Relaxed point defects in Ba2V2O7 (P-1)

Each is one defect in a periodic cell, named by the atoms that it adds and removes. Nearby atoms may have rearranged, and its site needn't be the most stable one. Unless it was free, the lattice is the bulk crystal's, which may come from another functional.

Sb in place of one O atom (Ba16O55SbV16, charge -1), loosely relaxed in r2SCAN:
88
Lattice="7.2898 -7.3438 -0.0011 7.382 7.3437 -0.0109 0.5724 2.1852 13.3829" pbc="T T T"
O 5.179 0.624 0.186
O 12.661 0.638 0.342
O 7.29 5.112 0.543
O 2.989 2.443 0.684
O 10.478 2.755 0.677
O 7.08 -2.498 0.767
V 8.509 6.127 1.136
V 8.183 -1.382 1.445
V 4.259 1.611 1.39
V 11.567 1.696 1.395
Ba 12.098 -1.878 1.798
Ba 4.799 -1.956 1.929
Ba 8.08 2.68 2.022
O 9.477 5.138 2.118
O 7.838 7.281 2.149
Ba 8.051 -4.693 2.163
O 5.297 2.711 2.192
O 5.299 -4.663 2.256
O 9.386 -2.237 2.315
O 7.395 -0.262 2.437
O 3.642 0.571 2.589
O 10.818 0.789 2.615
O 6.814 4.697 3.901
O 6.729 -2.827 4.161
O 9.705 -4.064 4.481
O 9.737 3.376 4.459
O 4.55 -1.273 4.649
O 11.892 -1.193 4.562
Ba 9.201 6.218 4.573
O 7.597 -5.796 4.698
Ba 9.11 -1.174 4.72
O 7.605 1.684 4.653
Ba 12.277 1.684 4.738
Ba 4.957 1.606 4.752
V 5.873 5.213 5.211
V 5.759 -2.214 5.402
V 8.838 -5.022 5.547
V 8.877 2.386 5.508
O 9.926 1.112 5.929
O 2.622 1.082 6.001
O 5.31 3.898 6.092
O 6.978 6.234 6.25
O 5.132 -3.489 6.294
O 6.828 -1.174 6.459
O 8.297 -4.091 7.018
O 8.406 3.239 7.056
O 9.896 -1.697 7.248
O 10.051 5.62 7.161
O 12.637 1.005 7.296
O 5.336 1.058 7.405
V 6.446 7.133 7.742
V 6.325 -0.226 7.933
V 9.335 -3.043 8.088
V 9.471 4.331 8.06
Ba 10.297 0.593 8.532
Ba 2.966 0.57 8.581
O 7.667 7.933 8.615
Ba 6.079 3.331 8.736
O 3.326 3.381 8.72
Ba 6.085 -4.187 8.837
O 7.621 0.474 8.756
O 10.723 3.441 8.812
O 5.633 6.099 8.773
O 5.395 -1.105 9.034
O 8.538 4.945 9.335
O 8.355 -2.6 9.396
O 12.102 1.185 10.523
O 4.297 1.741 10.777
O 10.071 -0.702 10.916
O 2.511 -0.221 11.141
O 7.257 2.256 11.109
O 5.69 4.416 11.181
Ba 7.189 6.815 11.18
O 5.841 -3.03 11.278
Ba 10.63 4.664 11.326
O 7.573 -5.131 11.388
Ba 7.309 -0.525 11.366
Ba 2.993 4.071 11.479
V 11.237 0.303 11.694
V 3.664 0.736 11.968
V 6.717 3.464 12.14
V 6.829 -3.947 12.322
O 4.866 -0.272 12.572
O 7.97 4.524 12.617
O 12.295 -0.533 12.701
O 8.029 -2.865 12.842
Sb 9.947 2.044 12.997
O 2.807 1.682 13.238

Sb in place of one O atom (Ba16O55SbV16, charge +1), loosely relaxed in r2SCAN:
88
Lattice="7.2898 -7.3438 -0.0011 7.382 7.3437 -0.0109 0.5724 2.1852 13.3829" pbc="T T T"
Sb 10.394 -4.186 0.175
O 5.354 0.472 0.301
O 12.481 0.55 0.312
O 10.308 2.445 0.571
O 7.378 5.068 0.591
O 7.311 -2.252 0.658
V 8.509 -1.147 1.142
V 8.594 6.139 1.099
V 11.537 1.668 1.398
V 4.595 1.631 1.494
Ba 4.962 -1.797 1.914
Ba 12.452 -1.69 2.044
O 0.459 -0.005 2.017
O 9.595 -1.999 2.128
O 7.794 0.022 2.099
Ba 8.204 2.78 2.145
O 9.605 5.238 2.125
Ba 7.844 -4.569 2.248
O 5.166 -4.547 2.202
O 5.572 2.741 2.31
O 3.57 0.775 2.51
O 10.888 0.699 2.622
O 6.75 -2.631 3.996
O 6.87 4.78 4.064
O 9.597 -4.06 4.453
O 9.692 3.333 4.512
O 4.611 -1.076 4.623
Ba 9.171 -1.096 4.593
Ba 9.246 6.186 4.63
O 7.496 -5.792 4.656
O 11.979 -1.091 4.689
O 7.581 1.607 4.666
Ba 12.186 1.776 4.81
Ba 4.874 1.768 4.859
V 5.826 -2.057 5.307
V 5.924 5.297 5.38
V 8.736 -5.034 5.521
V 8.807 2.343 5.554
O 2.522 1.092 6.03
O 9.882 1.107 6.015
O 5.185 -3.332 6.183
O 5.301 3.988 6.22
O 6.941 -1.083 6.359
O 7.035 6.272 6.436
O 8.158 -4.045 6.929
O 8.247 3.236 7.037
O 9.966 -1.781 7.11
O 10.028 5.475 7.16
O 5.346 1.062 7.401
O 12.713 1.104 7.385
V 9.317 -3.083 7.934
V 6.415 -0.183 7.853
V 6.484 7.212 7.889
V 9.37 4.225 8.062
Ba 3.024 0.317 8.571
Ba 10.372 0.423 8.552
O 3.235 3.233 8.569
Ba 5.966 -3.974 8.746
O 7.669 0.529 8.725
Ba 6.033 3.309 8.786
O 10.587 3.256 8.766
O 7.722 7.941 8.779
O 5.538 -1.171 8.903
O 5.586 6.244 8.938
O 8.41 -2.555 9.28
O 8.456 4.846 9.353
O 4.345 1.386 10.738
O 11.784 1.522 10.849
O 9.955 -0.421 11.109
Ba 2.589 3.492 11.125
O 7.519 2.216 11.248
O 10.009 6.693 11.206
O 5.623 -3.046 11.278
Ba 7.166 -0.567 11.277
O 14.784 2.204 11.334
O 5.658 4.232 11.267
Ba 7.194 6.727 11.278
Ba 10.218 3.992 11.441
V 3.716 0.418 11.982
V 10.974 0.598 11.971
V 6.758 3.358 12.228
V 6.629 -3.963 12.286
O 7.928 4.492 12.743
O 7.85 -2.905 12.799
O 4.961 -0.37 12.776
O 12.139 -0.419 12.885
O 10.03 1.66 13.047
O 2.79 1.547 13.071

Sb in place of one O atom (Ba16O55SbV16, charge +3), loosely relaxed in r2SCAN:
88
Lattice="7.2898 -7.3438 -0.0011 7.382 7.3437 -0.0109 0.5724 2.1852 13.3829" pbc="T T T"
Sb 3.308 3.262 -0.004
O 12.442 0.529 0.254
O 7.338 -2.266 0.469
O 5.548 0.483 0.638
O 10.299 2.448 0.608
O 7.479 4.995 0.587
V 8.66 -1.373 0.969
V 8.65 6.099 1.117
V 11.533 1.623 1.386
O 9.851 -2.587 1.51
V 4.633 1.641 1.638
Ba 4.993 -1.954 1.921
O 7.812 7.255 2.016
Ba 12.622 -1.605 2.065
Ba 7.88 -4.746 2.216
O 5.212 -4.636 2.191
O 8.169 -0.356 2.174
Ba 8.231 2.75 2.21
O 9.663 5.225 2.159
O 5.496 2.805 2.453
O 10.912 0.616 2.591
O 3.444 0.963 2.558
O 6.784 -2.656 3.971
O 6.91 4.764 4.1
O 9.575 -4.084 4.411
O 4.657 -1.051 4.536
O 9.677 3.282 4.521
O 7.473 -5.807 4.636
Ba 9.251 -1.225 4.601
O 7.541 1.606 4.629
O 12.013 -1.098 4.672
Ba 9.277 6.127 4.697
Ba 12.157 1.774 4.826
Ba 4.845 1.781 4.971
V 5.858 -2.031 5.262
V 5.943 5.295 5.398
V 8.707 -5.04 5.5
V 8.767 2.301 5.556
O 9.824 1.037 5.988
O 2.486 1.093 6.036
O 5.164 -3.28 6.133
O 5.289 4.008 6.25
O 6.951 -1.05 6.335
O 7.033 6.26 6.474
O 8.129 -4.024 6.887
O 8.218 3.2 7.048
O 9.977 -1.815 7.122
O 9.983 5.464 7.209
O 5.371 1.112 7.435
O 12.699 1.088 7.387
V 6.436 -0.154 7.841
V 9.278 -3.099 7.931
V 6.479 7.215 7.912
V 9.308 4.21 8.093
Ba 10.358 0.416 8.503
Ba 3.038 0.331 8.558
O 3.177 3.211 8.591
Ba 5.911 -3.937 8.684
O 7.68 0.537 8.746
O 10.536 3.257 8.793
Ba 5.945 3.374 8.802
O 7.727 7.97 8.765
O 5.542 -1.142 8.878
O 5.612 6.259 9.012
O 8.371 -2.544 9.268
O 8.393 4.814 9.401
O 4.317 1.485 10.745
O 11.81 1.62 10.747
O 10.023 -0.358 11.112
Ba 2.474 3.497 11.112
Ba 7.135 -0.593 11.188
Ba 7.277 6.844 11.234
O 10.006 6.775 11.207
O 5.62 -3.011 11.256
O 14.767 2.22 11.325
O 7.122 2.346 11.271
Ba 10.241 4.109 11.432
V 11.054 0.704 11.887
O 5.191 4.369 11.889
V 3.723 0.495 11.98
V 6.604 -3.944 12.267
V 6.599 3.422 12.418
O 4.981 -0.31 12.736
O 7.835 4.512 12.733
O 7.83 -2.902 12.807
O 12.249 -0.297 12.82
O 10.051 1.714 12.97
O 2.839 1.607 13.127

Sb in place of one O atom (Ba16O55SbV16, atomic moments summing to 0.6 μB), loosely relaxed in r2SCAN:
88
Lattice="7.2898 -7.3438 -0.0011 7.382 7.3437 -0.0109 0.5724 2.1852 13.3829" pbc="T T T"
O 5.126 0.609 0.243
O 12.554 0.586 0.268
O 7.321 5.122 0.515
O 10.421 2.622 0.619
O 7.096 -2.438 0.739
O 2.972 2.477 0.678
V 8.527 6.146 1.117
V 8.197 -1.319 1.393
V 4.216 1.641 1.424
V 11.589 1.679 1.375
Ba 12.196 -1.859 1.841
Ba 4.806 -1.897 1.943
Ba 8.076 2.733 2.069
O 9.495 5.165 2.111
O 7.802 7.29 2.108
Ba 8.047 -4.663 2.159
O 5.269 -4.63 2.23
O 9.44 -2.142 2.203
O 5.272 2.732 2.212
O 7.416 -0.216 2.395
O 10.858 0.699 2.546
O 3.579 0.623 2.625
O 6.821 4.703 3.908
O 6.762 -2.758 4.128
O 9.734 3.368 4.448
O 9.676 -4.024 4.465
O 11.905 -1.2 4.574
Ba 9.209 6.227 4.586
O 7.578 -5.763 4.684
O 4.567 -1.243 4.651
Ba 9.132 -1.178 4.698
O 7.601 1.687 4.666
Ba 12.262 1.676 4.731
Ba 4.946 1.629 4.769
V 5.885 5.212 5.229
V 5.786 -2.184 5.387
V 8.822 -4.997 5.535
V 8.879 2.387 5.511
O 9.924 1.104 5.912
O 2.605 1.106 5.987
O 5.328 3.899 6.116
O 5.164 -3.481 6.252
O 6.987 6.237 6.258
O 6.833 -1.16 6.481
O 8.306 -4.09 7.027
O 8.432 3.231 7.073
O 9.896 -1.693 7.24
O 10.054 5.626 7.188
O 12.614 0.983 7.294
O 5.304 1.051 7.408
V 6.43 7.12 7.752
V 6.298 -0.218 7.947
V 9.34 -3.03 8.089
V 9.489 4.328 8.08
Ba 10.262 0.597 8.505
Ba 2.937 0.605 8.576
O 7.642 7.929 8.625
Ba 6.093 3.319 8.718
O 3.326 3.397 8.741
Ba 6.095 -4.205 8.775
O 7.568 0.521 8.785
O 10.751 3.44 8.818
O 5.636 6.071 8.784
O 5.379 -1.106 9.056
O 8.352 -2.585 9.393
O 8.554 4.921 9.368
O 12.103 1.146 10.502
O 4.39 1.729 10.797
O 10.05 -0.696 10.933
O 2.502 -0.159 11.132
O 5.876 -3.076 11.224
O 5.731 4.322 11.172
Ba 7.18 6.781 11.18
Ba 7.243 -0.611 11.322
Ba 10.74 4.784 11.278
O 7.595 -5.176 11.394
O 7.476 2.175 11.417
Ba 2.995 4.053 11.48
V 11.236 0.294 11.678
V 3.689 0.745 11.967
V 6.704 3.445 12.246
V 6.821 -4 12.3
O 4.826 -0.34 12.577
O 12.267 -0.487 12.743
Sb 9.751 2.112 12.777
O 7.882 4.542 12.768
O 7.995 -2.914 12.858
O 2.838 1.707 13.232

Sb in place of one O atom (Ba16O55SbV16, charge +2, atomic moments summing to 0.8 μB), loosely relaxed in r2SCAN:
88
Lattice="7.2898 -7.3438 -0.0011 7.382 7.3437 -0.0109 0.5724 2.1852 13.3829" pbc="T T T"
O 12.408 0.478 0.258
O 5.463 0.411 0.532
O 7.349 -2.348 0.576
O 10.341 2.451 0.611
O 7.436 4.986 0.571
V 8.599 -1.319 1.071
V 8.603 6.1 1.096
V 11.561 1.615 1.402
V 4.619 1.643 1.696
O 9.742 -2.328 1.853
Ba 5.008 -1.937 1.925
O 7.767 7.248 1.997
Ba 12.545 -1.705 2.065
O 9.64 5.235 2.124
O 5.275 -4.657 2.17
Ba 8.027 -4.71 2.152
O 8 -0.198 2.151
Ba 8.229 2.731 2.195
O 3.333 0.95 2.535
O 5.57 2.819 2.463
O 10.909 0.655 2.631
O 6.788 -2.65 4.004
O 6.93 4.783 4.122
O 9.624 -4.033 4.457
Ba 9.25 -1.149 4.524
O 9.691 3.327 4.524
O 7.54 -5.798 4.584
O 4.682 -1.016 4.558
Ba 9.289 6.198 4.635
O 12.033 -1.078 4.689
O 7.592 1.594 4.654
Ba 12.229 1.802 4.808
Ba 4.884 1.825 4.969
V 5.871 -2.007 5.287
V 5.97 5.326 5.413
V 8.737 -5.021 5.491
V 8.811 2.323 5.56
O 2.52 1.119 6.039
O 9.898 1.083 5.985
O 5.157 -3.251 6.154
O 5.329 4.043 6.287
O 6.971 -1.032 6.361
O 7.067 6.319 6.462
O 8.103 -4.031 6.875
O 9.937 -1.782 7.085
O 8.232 3.184 7.066
O 9.952 5.471 7.198
O 12.746 1.131 7.398
O 5.414 1.138 7.453
V 9.252 -3.074 7.889
V 6.469 -0.136 7.866
V 6.517 7.246 7.915
V 9.303 4.215 8.097
Ba 3.075 0.321 8.534
Ba 10.39 0.426 8.505
O 3.163 3.242 8.542
Ba 5.89 -3.903 8.699
O 7.716 0.532 8.781
O 10.542 3.278 8.801
Ba 5.939 3.39 8.842
O 7.774 7.967 8.785
O 5.554 -1.119 8.892
O 5.63 6.28 8.991
O 8.335 -2.543 9.232
O 8.373 4.802 9.406
O 4.3 1.477 10.728
O 11.732 1.592 10.795
Ba 2.355 3.403 11.034
O 9.975 -0.402 11.092
O 10.024 6.733 11.189
Ba 7.283 6.806 11.244
O 5.556 -3.018 11.276
Ba 7.154 -0.599 11.252
O 14.661 2.186 11.277
O 7.229 2.275 11.318
Ba 10.188 4.036 11.465
O 5.249 4.308 11.663
V 10.988 0.637 11.919
V 3.712 0.482 11.968
V 6.536 -3.982 12.26
V 6.615 3.354 12.423
O 4.973 -0.292 12.746
O 7.792 -2.967 12.778
O 12.222 -0.371 12.801
O 7.825 4.476 12.784
O 10.01 1.655 12.994
O 2.761 1.583 13.065
Sb 4.113 5.174 13.169
